Relaxed surfaces of TiNbC2 (R-3m)

Miller indices refer to the conventional cell with roughly a = 3.1 Å, c = 15.3 Å. A slab's termination, or an adsorbate's site, needn't be the most stable one. Unless it was free, the lattice is the bulk crystal's, which may come from another functional.

A (10-14) slab with N added as an adsorbate (16 C, 1 N, 8 Nb and 8 Ti atoms), relaxed in RPBE with the first 16 atoms held:
33
Lattice="-6.2766 0 0 -3.1383 -6.2666 0 0 0 21.4628" pbc="T T F"
C -6.277 -3.117 6.112
C -3.138 -3.117 6.112
C -6.277 -0.012 6.131
C -3.138 -0.012 6.131
Nb -7.846 -4.709 6.271
Nb -4.707 -4.709 6.271
Ti -4.707 -1.557 6.268
Ti -1.569 -1.557 6.268
C -7.846 -4.725 8.346
C -4.707 -4.725 8.346
C -4.707 -1.532 8.331
C -1.569 -1.532 8.331
Nb -6.277 -3.112 8.408
Nb -3.138 -3.112 8.408
Ti -6.277 -0.012 8.413
Ti -3.138 -0.012 8.413
Ti -7.846 -4.695 10.533
Ti -4.707 -4.706 10.54
Nb -4.707 -1.57 10.542
C -6.285 -6.241 10.591
C -3.13 -6.241 10.591
C -6.28 -3.158 10.614
C -3.135 -3.158 10.614
Nb -1.569 -1.555 10.56
Nb -9.369 -6.252 12.719
Nb -6.323 -6.252 12.719
Ti -6.22 -3.195 12.662
Ti -3.195 -3.195 12.662
C -7.846 -4.734 12.817
C -4.707 -4.626 12.787
C -4.707 -1.583 12.844
C -1.569 -1.676 13.095
N -1.569 -0.759 14.035

A (10-14) slab with N added as an adsorbate (16 C, 1 N, 8 Nb and 8 Ti atoms), relaxed in RPBE with the first 16 atoms held:
33
Lattice="-6.2766 0 0 -3.1383 -6.2666 0 0 0 21.4628" pbc="T T F"
C -6.277 -3.117 6.112
C -3.138 -3.117 6.112
C -6.277 -0.012 6.131
C -3.138 -0.012 6.131
Nb -7.846 -4.709 6.271
Nb -4.707 -4.709 6.271
Ti -4.707 -1.557 6.268
Ti -1.569 -1.557 6.268
C -7.846 -4.725 8.346
C -4.707 -4.725 8.346
C -4.707 -1.532 8.331
C -1.569 -1.532 8.331
Nb -6.277 -3.112 8.408
Nb -3.138 -3.112 8.408
Ti -6.277 -0.012 8.413
Ti -3.138 -0.012 8.413
Ti -7.846 -4.707 10.508
Ti -4.707 -4.691 10.538
C -6.271 -6.226 10.601
C -3.144 -6.226 10.601
C -6.281 -3.164 10.621
C -3.134 -3.164 10.621
Nb -4.707 -1.554 10.562
Nb -1.569 -1.568 10.55
Nb -6.218 -6.258 12.73
Nb -3.196 -6.258 12.73
Ti -6.221 -3.089 12.675
Ti -3.194 -3.089 12.675
C -4.707 -4.675 12.828
C -4.707 -1.651 12.816
C -1.569 -1.514 12.848
C -7.846 -4.579 13.183
N -7.846 -5.55 14.057

A (10-14) slab with N added as an adsorbate (16 C, 1 N, 8 Nb and 8 Ti atoms), relaxed in RPBE with the first 16 atoms held:
33
Lattice="-6.2766 0 0 -3.1383 -6.2666 0 0 0 21.4628" pbc="T T F"
C -6.277 -3.117 6.112
C -3.138 -3.117 6.112
C -6.277 -0.012 6.131
C -3.138 -0.012 6.131
Nb -7.846 -4.709 6.271
Nb -4.707 -4.709 6.271
Ti -4.707 -1.557 6.268
Ti -1.569 -1.557 6.268
C -7.846 -4.725 8.346
C -4.707 -4.725 8.346
C -4.707 -1.532 8.331
C -1.569 -1.532 8.331
Nb -6.277 -3.112 8.408
Nb -3.138 -3.112 8.408
Ti -6.277 -0.012 8.413
Ti -3.138 -0.012 8.413
Ti -7.846 -4.679 10.55
Ti -4.707 -4.684 10.53
Nb -4.707 -1.584 10.549
Nb -1.569 -1.582 10.509
C -6.275 -6.238 10.589
C -3.139 -6.238 10.589
C -6.276 -3.152 10.629
C -3.139 -3.152 10.629
Nb -9.378 -6.215 12.666
Nb -6.313 -6.215 12.666
Ti -6.214 -3.155 12.731
Ti -3.201 -3.155 12.731
C -7.846 -4.769 12.776
C -4.707 -4.659 12.825
C -4.707 -1.576 12.859
C -1.569 -1.522 13.286
N -1.569 -2.546 14.051

A (10-14) slab (16 C, 8 Nb and 8 Ti atoms), relaxed in RPBE with the first 16 atoms held:
32
Lattice="-6.2766 0 0 -3.1383 -6.2666 0 0 0 21.4628" pbc="T T F"
C -6.277 -3.117 6.112
C -3.138 -3.117 6.112
C -6.277 -0.012 6.131
C -3.138 -0.012 6.131
Nb -7.846 -4.709 6.271
Nb -4.707 -4.709 6.271
Ti -4.707 -1.557 6.268
Ti -1.569 -1.557 6.268
C -7.846 -4.725 8.346
C -4.707 -4.725 8.346
C -4.707 -1.532 8.331
C -1.569 -1.532 8.331
Nb -6.277 -3.112 8.408
Nb -3.138 -3.112 8.408
Ti -6.277 -0.012 8.413
Ti -3.138 -0.012 8.413
Ti -7.846 -4.683 10.549
Ti -4.707 -4.683 10.549
C -6.277 -6.235 10.616
C -3.138 -6.235 10.616
C -6.277 -3.162 10.632
C -3.138 -3.162 10.632
Nb -4.707 -1.58 10.555
Nb -1.569 -1.58 10.555
Nb -6.277 -6.252 12.692
Nb -3.138 -6.252 12.692
Ti -6.277 -3.136 12.694
Ti -3.138 -3.136 12.694
C -7.846 -4.682 12.832
C -4.707 -4.682 12.832
C -4.707 -1.577 12.85
C -1.569 -1.577 12.85
